Relaxed point defects in ZnV2O6 (Pbcn)

Each is one defect in a periodic cell, named by the atoms that it adds and removes. Nearby atoms may have rearranged, and its site needn't be the most stable one. Unless it was free, the lattice is the bulk crystal's, which may come from another functional.

O in place of one Zn atom (O97V32Zn15, charge +1, atomic moments summing to 0.9 μB), loosely relaxed in r2SCAN:
144
Lattice="0 5.5892 -9.5559 0 5.5892 9.5559 13.5147 0 0" pbc="T T T"
O 3.445 4.839 -7.61
O 12.354 4.869 -7.649
O 8.074 5.052 -7.437
O 5.442 6.172 -6.913
O 10.078 6.346 -6.72
O 1.194 6.191 -6.645
Zn 0.015 4.626 -6.056
V 4.537 4.566 -5.978
V 8.951 4.591 -5.967
V 2.193 7.313 -6.034
Zn 6.772 7.357 -5.957
V 11.309 7.386 -5.944
O 7.885 3.506 -5.253
O 12.402 6.304 -5.254
O 3.332 3.517 -5.22
O 3.476 6.312 -5.229
O 12.214 3.375 -5.08
O 8.091 6.154 -5.024
O 5.439 5.01 -4.514
O 1.348 7.8 -4.525
O 1.108 4.885 -4.313
O 10.097 4.861 -4.329
O 5.65 7.691 -4.287
O 10.175 7.668 -4.313
V 2.189 3.809 -3.637
Zn 6.758 3.832 -3.578
V 11.327 3.823 -3.629
Zn 0.003 6.635 -3.596
V 4.562 6.598 -3.623
V 8.981 6.625 -3.558
O 3.332 2.01 -2.872
O 12.381 4.881 -2.869
O 7.901 2.116 -2.841
O 3.404 4.807 -2.828
O 3.337 7.6 -2.838
O 7.891 7.68 -2.833
O 12.192 7.831 -2.651
O 12.231 2.237 -2.634
O 8.09 5.005 -2.633
O 1.321 3.306 -2.166
O 5.42 6.093 -2.129
O 1.338 8.887 -2.132
O 5.591 3.457 -1.916
O 10.182 3.519 -1.933
O 1.12 6.233 -1.93
O 10.087 6.332 -1.941
O 5.656 9.058 -1.92
O 10.172 9.142 -1.939
V 2.29 1.715 -1.423
V 11.087 2.138 -1.312
Zn 6.749 1.744 -1.194
Zn 0.046 4.547 -1.207
V 4.512 4.536 -1.215
V 2.196 7.312 -1.216
Zn 6.711 7.345 -1.209
V 11.334 7.369 -1.186
Zn 0.045 10.075 -1.178
V 4.534 10.108 -1.243
V 8.825 4.719 -1.07
V 8.972 10.171 -1.138
O 3.366 0.754 -0.467
O 7.852 3.505 -0.461
O 3.433 6.286 -0.451
O 12.39 6.281 -0.477
O 3.371 9.068 -0.457
O 7.882 9.093 -0.465
O 3.252 3.468 -0.432
O 8.09 0.588 -0.252
O 12.75 0.893 -0.346
O 12.17 3.445 -0.257
O 12.177 8.942 -0.274
O 8.037 6.152 -0.25
O 1.067 2.184 0.103
O 5.401 10.639 0.235
O 5.391 4.986 0.266
O 1.337 7.748 0.255
O 10.232 2.047 0.439
O 10.157 7.616 0.444
O 1.204 10.34 0.417
O 10.086 10.466 0.432
O 5.61 2.092 0.465
O 1.134 4.838 0.489
O 10.049 4.843 0.464
O 5.638 7.687 0.47
O 0.049 1.328 0.574
V 4.564 0.993 1.184
V 8.97 1.031 1.224
V 2.243 3.801 1.222
Zn 6.73 3.826 1.222
V 11.328 3.835 1.247
Zn 0 6.596 1.197
V 4.564 6.597 1.161
V 2.243 9.34 1.198
V 11.308 9.413 1.214
Zn 6.736 9.453 1.18
V 8.995 6.627 1.285
O 3.277 2.038 1.888
O 7.895 2.123 1.915
O 12.381 4.944 1.943
O 3.332 7.61 1.933
O 7.888 7.72 1.908
O 3.413 4.845 1.961
O 8.039 5.056 2.143
O 12.166 7.805 2.118
O 12.101 2.362 2.198
O 1.321 3.303 2.649
O 5.436 6.138 2.635
O 1.326 8.896 2.662
O 10.058 6.349 2.843
O 5.628 9.093 2.848
O 10.171 9.141 2.833
O 5.617 3.477 2.87
O 10.132 3.591 2.861
O 1.125 6.238 2.868
Zn 6.737 7.386 3.537
Zn 0.008 4.514 3.58
V 4.549 4.567 3.578
V 8.932 4.595 3.606
V 2.182 7.339 3.562
V 11.326 7.388 3.611
O 7.87 3.505 4.328
O 3.361 3.553 4.342
O 3.45 6.314 4.323
O 12.375 6.291 4.315
O 8.052 6.205 4.524
O 12.174 3.394 4.557
O 1.32 7.785 5.032
O 5.469 5.028 5.051
O 1.123 4.857 5.25
O 10.073 4.888 5.249
O 5.652 7.687 5.241
O 10.198 7.66 5.233
V 2.192 3.762 5.943
V 4.63 6.54 5.892
Zn 6.804 3.824 6.003
V 11.3 3.858 6.019
V 8.942 6.609 5.969
Zn 13.504 6.579 5.973
O 3.439 4.795 6.725
O 12.37 4.924 6.778
O 8.107 5.078 6.926
O 5.419 6.149 7.417
O 1.171 6.192 7.568
O 10.136 6.391 7.678

O in place of one Zn atom (O97V32Zn15, charge -1, atomic moments summing to 0.8 μB), loosely relaxed in r2SCAN:
144
Lattice="0 5.5892 -9.5559 0 5.5892 9.5559 13.5147 0 0" pbc="T T T"
O 12.342 4.847 -7.661
O 3.452 4.854 -7.597
O 8.064 5.031 -7.423
O 5.451 6.161 -6.897
O 10.054 6.318 -6.723
O 1.225 6.188 -6.578
V 4.552 4.573 -5.971
V 8.965 4.573 -5.958
Zn 13.49 4.608 -6.036
V 2.205 7.345 -6.007
Zn 6.781 7.353 -5.963
V 11.306 7.354 -5.959
O 7.881 3.491 -5.251
O 12.409 6.274 -5.263
O 3.33 3.538 -5.202
O 3.479 6.335 -5.203
O 12.194 3.356 -5.056
O 8.07 6.142 -5.023
O 5.44 5.026 -4.5
O 1.343 7.831 -4.509
O 10.088 4.839 -4.34
O 1.112 4.883 -4.288
O 10.175 7.629 -4.325
O 5.641 7.711 -4.295
V 2.197 3.821 -3.601
V 11.323 3.806 -3.58
Zn 6.775 3.855 -3.572
V 4.553 6.626 -3.617
V 8.952 6.605 -3.556
Zn 13.51 6.633 -3.598
O 3.336 2.04 -2.86
O 7.854 2.134 -2.867
O 12.392 4.891 -2.866
O 7.88 7.7 -2.858
O 3.409 4.837 -2.82
O 3.331 7.637 -2.832
O 12.165 2.235 -2.664
O 12.184 7.811 -2.653
O 8.075 5.048 -2.637
O 1.331 3.33 -2.114
O 5.418 6.134 -2.122
O 1.314 8.944 -2.105
O 10.163 3.562 -1.962
O 10.169 9.133 -1.956
O 5.602 3.486 -1.912
O 1.13 6.273 -1.924
O 10.081 6.334 -1.94
O 5.637 9.067 -1.923
V 2.317 1.718 -1.41
Zn 6.768 1.76 -1.185
V 11.287 1.755 -1.17
Zn 13.51 4.541 -1.199
V 4.551 4.584 -1.202
V 8.967 4.56 -1.163
V 2.197 7.348 -1.196
Zn 6.758 7.334 -1.203
V 11.326 7.35 -1.178
V 4.547 10.126 -1.222
V 8.949 10.16 -1.183
Zn 13.488 10.18 -1.131
O 12.249 0.579 -0.608
O 7.867 3.478 -0.478
O 12.392 6.251 -0.48
O 7.87 9.074 -0.483
O 3.391 0.75 -0.446
O 3.306 3.539 -0.416
O 3.438 6.325 -0.441
O 3.361 9.087 -0.448
O 8.057 0.55 -0.251
O 12.188 3.334 -0.266
O 8.065 6.147 -0.26
O 12.179 8.912 -0.28
O 1.356 2.32 0.226
O 5.416 10.624 0.25
O 5.43 5.026 0.274
O 1.334 7.77 0.276
O 10.164 2.034 0.437
O 10.067 4.826 0.446
O 10.183 7.613 0.438
O 1.196 10.354 0.439
O 10.053 10.43 0.431
O 5.61 2.093 0.47
O 1.135 4.923 0.483
O 5.639 7.702 0.47
O 0.505 1.531 0.8
V 4.562 1.004 1.202
V 8.948 1.012 1.219
Zn 6.773 3.828 1.198
V 11.326 3.785 1.214
V 2.242 3.89 1.202
V 4.58 6.62 1.192
V 8.95 6.599 1.202
Zn 13.492 6.616 1.203
V 2.238 9.356 1.21
Zn 6.758 9.432 1.188
V 11.289 9.391 1.195
O 3.325 2.048 1.939
O 7.871 2.109 1.912
O 12.392 4.887 1.912
O 3.338 7.636 1.95
O 7.892 7.71 1.898
O 3.46 4.896 1.981
O 8.051 5.054 2.134
O 12.178 7.804 2.122
O 12.068 2.29 2.162
O 1.358 3.355 2.644
O 5.461 6.179 2.659
O 1.327 8.92 2.682
O 10.133 3.576 2.842
O 10.072 6.336 2.836
O 10.166 9.119 2.831
O 5.625 3.499 2.862
O 1.127 6.265 2.875
O 5.63 9.089 2.868
Zn 13.508 4.523 3.585
V 4.55 4.579 3.566
V 8.934 4.583 3.608
V 2.18 7.364 3.581
Zn 6.813 7.373 3.57
V 11.303 7.36 3.592
O 7.862 3.48 4.303
O 3.445 6.342 4.336
O 12.375 6.27 4.296
O 3.365 3.58 4.352
O 12.176 3.345 4.514
O 8.071 6.154 4.529
O 5.461 5.05 5.058
O 1.319 7.801 5.054
O 10.074 4.842 5.225
O 10.172 7.642 5.217
O 5.645 7.698 5.243
O 1.125 4.886 5.255
V 4.638 6.546 5.898
V 2.176 3.794 5.978
Zn 6.787 3.822 5.977
V 11.293 3.811 5.985
V 8.947 6.635 6.01
Zn 13.462 6.623 5.969
O 3.426 4.829 6.742
O 12.391 4.877 6.671
O 8.05 5.046 6.907
O 5.421 6.166 7.429
O 1.114 6.267 7.623
O 10.015 6.336 7.586

O in place of one V atom (O97V31Zn16, charge -1), loosely relaxed in r2SCAN:
144
Lattice="0 5.5892 -9.5559 0 5.5892 9.5559 13.5147 0 0" pbc="T T T"
O 3.418 4.895 -7.627
O 12.434 4.91 -7.616
O 8.097 5.01 -7.43
O 5.415 6.152 -6.896
O 10.092 6.328 -6.716
O 1.181 6.374 -6.464
V 4.597 4.611 -5.97
V 8.968 4.565 -5.955
Zn 6.713 7.343 -5.973
Zn 13.486 4.465 -5.925
V 11.315 7.348 -5.936
O 1.859 7.219 -5.765
O 3.34 3.53 -5.237
O 7.909 3.473 -5.248
O 12.343 6.23 -5.227
O 3.548 6.173 -5.088
O 12.175 3.313 -5.012
O 8.091 6.143 -5.043
O 1.232 7.668 -4.634
O 5.509 5 -4.523
O 10.094 4.819 -4.317
O 1.117 4.884 -4.313
O 10.183 7.625 -4.33
O 5.648 7.723 -4.309
V 4.494 6.656 -3.668
V 2.235 3.809 -3.628
Zn 6.777 3.817 -3.565
V 8.948 6.602 -3.562
V 11.288 3.778 -3.54
Zn 13.428 6.494 -3.521
O 3.338 2.046 -2.858
O 3.282 7.697 -2.882
O 7.886 7.686 -2.858
O 7.898 2.08 -2.847
O 3.423 4.818 -2.835
O 12.38 4.845 -2.82
O 12.188 2.202 -2.642
O 8.099 5.024 -2.647
O 12.187 7.812 -2.648
O 1.33 3.327 -2.161
O 5.391 6.131 -2.159
O 1.306 8.92 -2.201
O 5.667 3.466 -1.917
O 10.18 3.514 -1.935
O 1.123 6.28 -1.931
O 10.092 6.331 -1.938
O 5.608 9.081 -1.93
O 10.196 9.125 -1.937
V 11.311 1.749 -1.172
V 2.22 1.799 -1.233
Zn 6.751 1.751 -1.184
Zn 0.052 4.502 -1.179
V 4.579 4.565 -1.238
V 8.967 4.569 -1.165
Zn 6.693 7.309 -1.239
V 2.177 7.39 -1.226
V 11.307 7.362 -1.166
Zn 0.056 10.128 -1.197
V 4.588 10.191 -1.173
V 8.95 10.152 -1.178
O 12.386 0.664 -0.477
O 3.453 0.766 -0.468
O 7.902 3.495 -0.455
O 3.344 3.566 -0.528
O 12.381 6.28 -0.476
O 3.414 6.393 -0.462
O 7.892 9.063 -0.476
O 3.304 9.178 -0.455
O 8.099 0.543 -0.261
O 12.192 3.332 -0.255
O 8.085 6.159 -0.271
O 12.207 8.952 -0.253
O 5.435 5.062 0.249
O 1.297 7.879 0.23
O 1.333 2.249 0.258
O 5.471 10.595 0.252
O 10.091 4.839 0.441
O 1.152 4.922 0.413
O 10.194 2.032 0.455
O 5.689 2.106 0.467
O 10.194 7.637 0.452
O 5.633 7.703 0.452
O 10.107 10.417 0.461
O 1.119 10.567 0.514
V 8.96 1.007 1.222
Zn 0.004 1.073 1.161
V 4.516 1.094 1.18
V 2.158 3.809 1.246
Zn 6.708 3.831 1.192
V 11.312 3.803 1.212
Zn 0.048 6.598 1.152
V 4.556 6.621 1.165
V 8.956 6.601 1.2
Zn 6.761 9.394 1.198
V 11.348 9.416 1.22
V 2.216 9.459 1.177
O 3.388 2.171 1.756
O 7.897 2.085 1.93
O 12.367 4.906 1.898
O 3.327 7.676 1.919
O 7.894 7.685 1.918
O 3.437 4.887 1.958
O 12.218 2.214 2.146
O 8.089 5.019 2.117
O 12.207 7.816 2.131
O 1.214 3.535 2.59
O 5.437 6.179 2.635
O 1.331 8.988 2.646
O 10.194 3.533 2.831
O 1.131 6.329 2.838
O 10.091 6.334 2.834
O 5.64 9.087 2.846
O 10.212 9.131 2.843
O 5.632 3.503 2.871
V 4.514 4.58 3.533
V 2.218 7.394 3.55
V 8.96 4.564 3.594
Zn 13.454 4.611 3.613
Zn 6.747 7.353 3.576
V 11.318 7.355 3.59
O 7.891 3.488 4.304
O 12.389 6.269 4.311
O 3.442 6.367 4.317
O 3.364 3.618 4.399
O 12.189 3.329 4.529
O 8.086 6.144 4.509
O 5.43 5.089 5.027
O 1.321 7.824 5.019
O 10.093 4.83 5.226
O 1.134 4.876 5.227
O 10.186 7.618 5.232
O 5.66 7.729 5.248
Zn 6.7 3.837 5.949
V 2.288 3.863 5.936
V 4.594 6.624 5.926
V 11.315 3.805 6.008
Zn 0.032 6.624 5.972
V 8.958 6.585 5.986
O 3.403 4.902 6.725
O 12.399 4.886 6.694
O 8.079 5.003 6.9
O 5.441 6.146 7.414
O 1.142 6.281 7.644
O 10.088 6.314 7.616

O in place of one V atom (O97V31Zn16, charge -3), loosely relaxed in r2SCAN:
144
Lattice="0 5.5892 -9.5559 0 5.5892 9.5559 13.5147 0 0" pbc="T T T"
O 3.417 4.878 -7.643
O 12.388 4.916 -7.625
O 8.091 5.007 -7.425
O 5.453 6.127 -6.92
O 10.063 6.346 -6.721
O 0.866 6.341 -6.551
Zn 0.048 4.558 -5.96
V 8.963 4.573 -5.953
Zn 6.7 7.334 -5.967
V 4.616 4.62 -5.871
V 11.252 7.404 -5.923
O 1.749 7.083 -5.779
O 3.361 3.505 -5.227
O 7.935 3.462 -5.241
O 12.252 6.307 -5.191
O 3.695 6.134 -5.119
O 12.213 3.373 -5.034
O 8.091 6.142 -5.033
O 1.086 7.842 -4.621
O 5.607 4.927 -4.462
O 10.1 4.834 -4.313
O 1.148 4.904 -4.288
O 5.679 7.686 -4.29
O 10.138 7.67 -4.317
V 4.512 6.587 -3.686
V 2.234 3.812 -3.626
V 11.333 3.815 -3.555
Zn 13.509 6.607 -3.569
Zn 6.835 3.759 -3.516
V 8.941 6.602 -3.546
O 3.332 2.012 -2.861
O 3.301 7.626 -2.855
O 7.909 2.068 -2.821
O 3.46 4.799 -2.841
O 12.401 4.898 -2.84
O 7.883 7.679 -2.831
O 12.17 7.844 -2.651
O 12.203 2.235 -2.644
O 8.119 5.022 -2.63
O 1.329 3.334 -2.169
O 1.292 8.908 -2.198
O 5.416 6.082 -2.123
O 5.686 3.409 -1.896
O 10.208 3.539 -1.927
O 1.12 6.273 -1.926
O 10.097 6.345 -1.936
O 5.608 9.037 -1.926
O 10.172 9.137 -1.921
Zn 6.721 1.696 -1.186
V 2.228 1.794 -1.226
V 11.316 1.779 -1.168
Zn 0.068 4.54 -1.194
V 4.609 4.538 -1.243
Zn 6.669 7.29 -1.22
V 2.213 7.365 -1.244
V 11.31 7.384 -1.17
Zn 0.071 10.134 -1.19
V 4.548 10.145 -1.231
V 8.923 10.153 -1.161
V 8.983 4.566 -1.142
O 3.354 3.546 -0.556
O 3.432 0.746 -0.483
O 12.38 6.302 -0.474
O 3.298 9.146 -0.462
O 7.867 9.065 -0.455
O 12.396 0.729 -0.433
O 7.915 3.489 -0.444
O 3.414 6.357 -0.44
O 8.089 0.544 -0.256
O 8.081 6.161 -0.27
O 12.2 8.972 -0.262
O 12.194 3.383 -0.248
O 1.326 2.271 0.239
O 1.316 7.867 0.222
O 5.431 10.594 0.21
O 5.445 5.03 0.263
O 10.173 2.051 0.445
O 1.168 4.93 0.4
O 5.688 2.07 0.464
O 10.079 4.863 0.458
O 10.188 7.649 0.451
O 5.622 7.68 0.468
O 10.085 10.434 0.461
O 1.114 10.542 0.502
Zn 0.08 6.603 1.147
V 8.964 1.019 1.223
Zn 0.04 1.138 1.24
V 4.512 1.056 1.189
V 2.155 3.791 1.243
Zn 6.7 3.8 1.197
V 11.335 3.829 1.23
V 4.547 6.588 1.173
V 8.956 6.608 1.197
Zn 6.701 9.43 1.202
V 11.333 9.422 1.215
V 2.215 9.451 1.176
O 3.387 2.16 1.727
O 7.891 2.089 1.937
O 12.368 4.946 1.915
O 3.331 7.651 1.931
O 7.897 7.686 1.918
O 3.446 4.872 1.951
O 12.139 2.283 2.145
O 8.062 5.033 2.125
O 12.211 7.823 2.118
O 1.201 3.566 2.566
O 5.439 6.154 2.642
O 1.331 8.949 2.638
O 10.163 3.58 2.848
O 10.091 6.355 2.843
O 5.628 3.47 2.872
O 1.124 6.313 2.852
O 5.655 9.1 2.853
O 10.215 9.134 2.851
V 4.505 4.551 3.533
V 2.22 7.387 3.541
V 8.927 4.598 3.602
Zn 13.466 4.598 3.637
Zn 6.711 7.389 3.558
V 11.325 7.389 3.579
O 7.881 3.506 4.318
O 3.434 6.345 4.312
O 12.384 6.306 4.322
O 3.345 3.597 4.368
O 12.128 3.401 4.533
O 8.073 6.18 4.512
O 5.427 5.051 5.02
O 1.331 7.836 5.016
O 1.117 4.929 5.249
O 10.192 7.641 5.237
O 10.059 4.875 5.256
O 5.651 7.685 5.255
V 2.196 3.778 5.871
V 4.568 6.582 5.915
Zn 6.692 3.817 5.96
V 11.297 3.838 6.025
Zn 0.044 6.643 5.981
V 8.976 6.592 5.978
O 3.39 4.808 6.697
O 12.378 4.913 6.724
O 8.062 5.01 6.916
O 5.424 6.104 7.396
O 10.104 6.334 7.624
O 1.127 6.286 7.652

O in place of one V atom (O97V31Zn16, charge -5), loosely relaxed in r2SCAN:
144
Lattice="0 5.5892 -9.5559 0 5.5892 9.5559 13.5147 0 0" pbc="T T T"
O 12.345 4.861 -7.659
O 3.41 4.905 -7.615
O 8.081 5.005 -7.438
O 0.945 6.03 -6.85
O 5.457 6.158 -6.916
O 10.09 6.318 -6.722
O 1.716 6.819 -6.09
Zn -0.001 4.482 -5.977
V 8.956 4.569 -5.97
Zn 6.706 7.354 -5.961
V 4.605 4.651 -5.877
V 11.295 7.388 -5.946
O 12.37 6.303 -5.255
O 3.366 3.527 -5.219
O 7.922 3.469 -5.245
O 3.665 6.175 -5.12
O 12.198 3.341 -5.042
O 8.096 6.142 -5.048
O 5.595 4.951 -4.471
O 10.106 4.829 -4.325
O 1.145 4.914 -4.326
O 10.182 7.636 -4.32
O 5.685 7.699 -4.287
O 1.105 8.028 -4.302
V 4.494 6.617 -3.68
V 2.235 3.834 -3.636
V 11.324 3.808 -3.555
Zn 0.04 6.574 -3.626
V 8.953 6.589 -3.557
Zn 6.807 3.751 -3.532
O 3.341 2.056 -2.858
O 12.406 4.892 -2.859
O 7.917 2.078 -2.83
O 3.454 4.845 -2.849
O 3.328 7.657 -2.828
O 7.905 7.673 -2.839
O 12.207 2.226 -2.659
O 8.118 5.01 -2.648
O 12.18 7.817 -2.649
O 1.327 3.367 -2.181
O 5.429 6.101 -2.126
O 1.412 8.995 -2.01
O 5.683 3.446 -1.894
O 10.218 3.528 -1.934
O 1.122 6.3 -1.931
O 10.095 6.324 -1.936
O 5.646 9.062 -1.904
O 10.165 9.12 -1.932
V 4.486 10.151 -1.295
Zn 6.755 1.742 -1.163
V 2.234 1.821 -1.225
V 11.305 1.778 -1.192
Zn 0.083 4.559 -1.186
V 4.6 4.579 -1.244
V 8.984 4.578 -1.156
Zn 6.666 7.322 -1.224
V 2.174 7.42 -1.225
V 11.327 7.36 -1.173
Zn 0.046 10.139 -1.193
V 8.927 10.149 -1.168
O 3.346 3.576 -0.567
O 12.385 0.703 -0.467
O 3.435 0.782 -0.484
O 12.389 6.273 -0.466
O 7.925 3.498 -0.446
O 3.433 6.373 -0.425
O 3.371 9.135 -0.377
O 7.87 9.073 -0.445
O 8.102 0.553 -0.261
O 12.206 3.371 -0.262
O 8.074 6.155 -0.276
O 12.186 8.934 -0.282
O 1.314 2.279 0.231
O 5.409 10.696 0.206
O 5.448 5.05 0.264
O 1.319 7.817 0.265
O 10.193 2.05 0.445
O 1.161 4.902 0.431
O 10.072 10.427 0.447
O 1.13 10.464 0.445
O 5.728 2.136 0.48
O 10.087 4.852 0.455
O 10.187 7.631 0.452
O 5.636 7.702 0.481
Zn 0.003 1.104 1.138
V 4.533 6.608 1.141
V 8.979 1.008 1.221
V 4.563 1.074 1.159
Zn 6.694 3.829 1.205
V 11.339 3.811 1.213
Zn 0.083 6.558 1.181
V 8.941 6.596 1.204
V 2.243 9.446 1.203
V 11.296 9.37 1.193
Zn 6.63 9.495 1.161
V 2.174 3.767 1.284
O 3.409 2.189 1.681
O 7.918 2.08 1.946
O 12.373 4.913 1.931
O 3.335 7.661 1.949
O 7.888 7.675 1.923
O 3.442 4.873 1.965
O 12.178 2.26 2.123
O 8.07 5.018 2.117
O 12.207 7.788 2.121
O 1.227 3.52 2.617
O 5.432 6.156 2.629
O 1.331 8.903 2.643
O 10.179 3.548 2.848
O 10.079 6.327 2.844
O 5.643 9.129 2.847
O 10.193 9.106 2.841
O 5.634 3.484 2.889
O 1.132 6.282 2.877
V 4.524 4.587 3.558
V 8.95 4.582 3.598
V 2.226 7.373 3.553
Zn 6.675 7.394 3.556
V 11.317 7.368 3.583
Zn 13.501 4.6 3.66
O 7.895 3.502 4.323
O 12.37 6.288 4.334
O 3.443 6.359 4.322
O 3.358 3.665 4.413
O 12.153 3.381 4.522
O 8.066 6.173 4.502
O 5.479 5.085 5.018
O 1.33 7.857 5.015
O 10.063 4.857 5.248
O 10.186 7.632 5.234
O 1.112 4.995 5.289
O 5.645 7.684 5.257
V 2.07 3.67 5.816
Zn 6.681 3.816 5.967
V 11.299 3.805 6.015
Zn 0.064 6.649 5.978
V 4.576 6.572 5.984
V 8.959 6.582 5.963
O 12.372 4.878 6.729
O 3.499 4.893 6.78
O 8.066 5.013 6.907
O 5.494 6.166 7.424
O 10.099 6.329 7.618
O 1.128 6.323 7.655

O in place of one V atom (O97V31Zn16, charge -2, atomic moments summing to 0.9 μB), loosely relaxed in r2SCAN:
144
Lattice="0 5.5892 -9.5559 0 5.5892 9.5559 13.5147 0 0" pbc="T T T"
O 3.413 4.896 -7.641
O 12.412 4.911 -7.615
O 8.095 5.006 -7.427
O 5.433 6.139 -6.895
O 10.074 6.337 -6.719
O 1.008 6.358 -6.527
V 8.965 4.566 -5.954
Zn 6.706 7.341 -5.968
Zn 13.513 4.509 -5.931
V 4.627 4.622 -5.889
V 11.282 7.372 -5.93
O 1.722 7.236 -5.826
O 3.349 3.52 -5.222
O 7.928 3.46 -5.244
O 12.289 6.254 -5.212
O 3.637 6.145 -5.101
O 12.187 3.336 -5.019
O 8.092 6.137 -5.038
O 1.13 7.709 -4.651
O 5.583 4.941 -4.473
O 10.094 4.819 -4.312
O 1.126 4.894 -4.301
O 10.16 7.643 -4.324
O 5.662 7.692 -4.302
V 4.485 6.613 -3.689
V 2.231 3.813 -3.625
V 8.943 6.597 -3.553
Zn 6.826 3.768 -3.523
V 11.302 3.785 -3.544
Zn 13.442 6.525 -3.532
O 3.338 2.035 -2.856
O 3.28 7.674 -2.871
O 7.904 2.066 -2.829
O 3.436 4.812 -2.839
O 12.383 4.862 -2.823
O 7.883 7.678 -2.845
O 12.175 7.827 -2.65
O 12.19 2.211 -2.641
O 8.111 5.022 -2.634
O 1.327 3.332 -2.163
O 1.293 8.914 -2.205
O 5.391 6.099 -2.126
O 5.68 3.431 -1.898
O 10.189 3.518 -1.927
O 1.119 6.279 -1.932
O 10.094 6.337 -1.935
O 5.606 9.067 -1.928
O 10.183 9.128 -1.931
Zn 6.733 1.733 -1.173
V 2.228 1.805 -1.229
V 11.308 1.758 -1.17
Zn 0.059 4.527 -1.188
V 4.605 4.559 -1.241
Zn 6.671 7.295 -1.237
V 2.197 7.379 -1.239
V 11.304 7.374 -1.165
Zn 0.065 10.129 -1.19
V 4.579 10.179 -1.187
V 8.93 10.153 -1.174
V 8.976 4.565 -1.148
O 12.387 0.691 -0.458
O 3.443 0.766 -0.468
O 3.345 3.565 -0.541
O 12.378 6.292 -0.474
O 7.877 9.066 -0.464
O 3.3 9.174 -0.459
O 7.907 3.493 -0.443
O 3.406 6.383 -0.442
O 8.092 0.542 -0.26
O 8.082 6.162 -0.271
O 12.201 8.962 -0.257
O 12.194 3.354 -0.25
O 1.305 7.885 0.22
O 5.459 10.596 0.238
O 1.332 2.271 0.252
O 5.439 5.046 0.26
O 10.086 4.85 0.449
O 1.161 4.946 0.396
O 10.182 2.039 0.452
O 5.683 2.087 0.478
O 10.189 7.644 0.453
O 5.626 7.69 0.458
O 10.096 10.424 0.463
O 1.113 10.564 0.507
Zn 0.069 6.61 1.146
V 8.96 1.01 1.224
Zn 0.025 1.101 1.191
V 4.504 1.079 1.201
V 2.151 3.817 1.231
Zn 6.699 3.817 1.2
V 11.325 3.813 1.221
V 4.546 6.61 1.173
V 8.953 6.604 1.198
Zn 6.727 9.409 1.206
V 11.338 9.421 1.217
V 2.218 9.466 1.178
O 3.382 2.17 1.759
O 7.891 2.085 1.934
O 12.364 4.928 1.905
O 3.329 7.674 1.925
O 7.894 7.687 1.916
O 3.441 4.887 1.954
O 12.183 2.242 2.147
O 8.076 5.026 2.121
O 12.209 7.817 2.124
O 1.192 3.589 2.562
O 5.435 6.17 2.642
O 1.33 8.982 2.647
O 10.178 3.553 2.838
O 1.129 6.337 2.843
O 10.09 6.344 2.838
O 10.215 9.129 2.846
O 5.626 3.491 2.875
O 5.648 9.097 2.851
V 4.502 4.569 3.533
V 2.218 7.403 3.55
V 8.944 4.577 3.598
Zn 13.449 4.622 3.632
Zn 6.73 7.374 3.565
V 11.32 7.372 3.581
O 7.885 3.493 4.309
O 12.387 6.287 4.319
O 3.437 6.361 4.317
O 3.352 3.603 4.386
O 12.155 3.361 4.529
O 8.077 6.159 4.509
O 5.422 5.07 5.027
O 1.323 7.829 5.022
O 10.073 4.85 5.241
O 1.129 4.884 5.234
O 10.186 7.625 5.238
O 5.662 7.706 5.254
V 2.265 3.832 5.925
Zn 6.684 3.813 5.947
V 4.582 6.607 5.919
V 11.305 3.819 6.018
Zn 0.04 6.627 5.979
V 8.966 6.581 5.98
O 3.393 4.872 6.714
O 12.391 4.896 6.708
O 8.065 4.998 6.904
O 5.43 6.129 7.41
O 1.139 6.289 7.649
O 10.092 6.316 7.621
